Relaxed surfaces of Ti2Ta3W (P-1)

Miller indices refer to the conventional cell with roughly a = 5.4 Å, b = 5.4 Å, c = 7.3 Å, alpha = 97.9°, beta = 98.0°, gamma = 95.3°. A slab's termination, or an adsorbate's site, needn't be the most stable one. Unless it was free, the lattice is the bulk crystal's, which may come from another functional.

A (01-1) slab (12 Ta, 8 Ti and 4 W atoms), relaxed in RPBE:
24
Lattice="5.4666 0 0 1.5116 8.4183 0 0 0 21.9882" pbc="T T F"
Ti 5.343 2.359 7.486
Ti 3.251 6.785 7.512
Ta 6.108 8.028 7.625
W 2.321 1.073 7.682
Ta 2.739 3.799 7.676
Ta 5.723 5.227 7.688
Ta 0.79 0.351 9.758
Ta 3.751 1.762 9.802
Ti 1.15 3.171 9.824
W 4.236 4.519 9.809
Ta 1.852 5.944 9.854
Ti 4.719 7.252 9.863
Ti 2.785 3.893 12.126
Ta 5.652 5.201 12.134
Ta 2.242 0.965 12.187
Ta 5.203 2.376 12.23
W 3.268 6.626 12.18
Ti 6.354 7.974 12.164
W 3.671 1.653 14.306
Ta 1.781 5.918 14.301
Ta 4.765 7.346 14.313
Ta 1.397 3.117 14.364
Ti 0.65 0.368 14.502
Ti 4.254 4.36 14.476

A (01-1) slab with OH added as an adsorbate (1 H, 1 O, 24 Ta, 16 Ti and 8 W atoms), relaxed in RPBE with the first 24 atoms held:
50
Lattice="-3.955 8.4183 0 -10.9331 0 0 0 0 21.9882" pbc="T T F"
Ti -11.057 2.359 6.236
Ti -5.59 2.359 6.236
Ti -13.149 6.785 6.262
Ti -7.683 6.785 6.262
W -8.612 1.073 6.432
W -3.145 1.073 6.432
Ta -8.194 3.799 6.426
Ta -2.727 3.799 6.426
Ta -10.677 5.227 6.438
Ta -5.21 5.227 6.438
Ta -10.292 8.028 6.375
Ta -4.826 8.028 6.375
Ta -10.143 0.351 8.508
Ta -4.677 0.351 8.508
Ta -7.182 1.762 8.552
Ta -1.716 1.762 8.552
Ti -9.783 3.171 8.574
Ti -4.317 3.171 8.574
W -12.164 4.519 8.559
W -6.697 4.519 8.559
Ta -9.081 5.944 8.604
Ta -3.615 5.944 8.604
Ti -11.681 7.252 8.613
Ti -6.214 7.252 8.613
Ta -8.693 0.967 10.931
Ta -3.223 0.958 10.933
Ti -8.154 3.899 10.875
Ti -2.677 3.893 10.883
Ta -10.741 5.199 10.867
Ta -5.286 5.207 10.891
W -13.134 6.625 10.919
Ti -10.038 7.968 10.911
Ti -4.58 7.973 10.89
Ta -11.195 2.378 10.962
Ta -5.732 2.37 10.984
W -7.666 6.629 10.96
W -1.78 1.67 13.033
Ta -11.652 7.349 13.038
W -7.276 1.65 13.061
Ta -9.549 3.126 13.12
Ta -4.062 3.131 13.12
Ta -9.195 5.907 13.116
Ta -3.686 5.929 13.054
Ta -6.151 7.386 13.13
Ti -10.305 0.348 13.232
Ti -6.651 4.272 13.189
Ti -12.105 4.384 13.218
Ti -4.843 0.426 13.274
O -7.906 7.156 14.452
H -7.903 7.132 15.425

A (01-1) slab with OH added as an adsorbate (1 H, 1 O, 24 Ta, 16 Ti and 8 W atoms), relaxed in RPBE with the first 24 atoms held:
50
Lattice="-3.955 8.4183 0 -10.9331 0 0 0 0 21.9882" pbc="T T F"
Ti -11.057 2.359 6.236
Ti -5.59 2.359 6.236
Ti -13.149 6.785 6.262
Ti -7.683 6.785 6.262
W -8.612 1.073 6.432
W -3.145 1.073 6.432
Ta -8.194 3.799 6.426
Ta -2.727 3.799 6.426
Ta -10.677 5.227 6.438
Ta -5.21 5.227 6.438
Ta -10.292 8.028 6.375
Ta -4.826 8.028 6.375
Ta -10.143 0.351 8.508
Ta -4.677 0.351 8.508
Ta -7.182 1.762 8.552
Ta -1.716 1.762 8.552
Ti -9.783 3.171 8.574
Ti -4.317 3.171 8.574
W -12.164 4.519 8.559
W -6.697 4.519 8.559
Ta -9.081 5.944 8.604
Ta -3.615 5.944 8.604
Ti -11.681 7.252 8.613
Ti -6.214 7.252 8.613
Ta -8.691 0.973 10.945
Ta -3.223 0.966 10.939
Ti -8.154 3.891 10.873
Ti -2.683 3.892 10.861
Ta -10.745 5.2 10.88
Ta -5.272 5.207 10.881
W -13.132 6.619 10.921
W -7.661 6.626 10.932
Ti -10.043 7.98 10.943
Ti -4.584 7.973 10.898
Ta -11.202 2.37 10.972
Ta -5.738 2.393 10.98
Ta -9.128 5.873 13.028
Ta -3.644 5.93 13.048
W -1.794 1.644 13.056
W -7.275 1.77 13.061
Ta -9.56 3.114 13.128
Ta -4.081 3.128 13.085
Ta -11.639 7.295 13.1
Ta -6.168 7.351 13.07
Ti -10.308 0.379 13.215
Ti -12.162 4.374 13.216
Ti -6.691 4.391 13.221
Ti -4.793 0.363 13.311
O -6.531 0.193 14.511
H -6.667 0.283 15.468
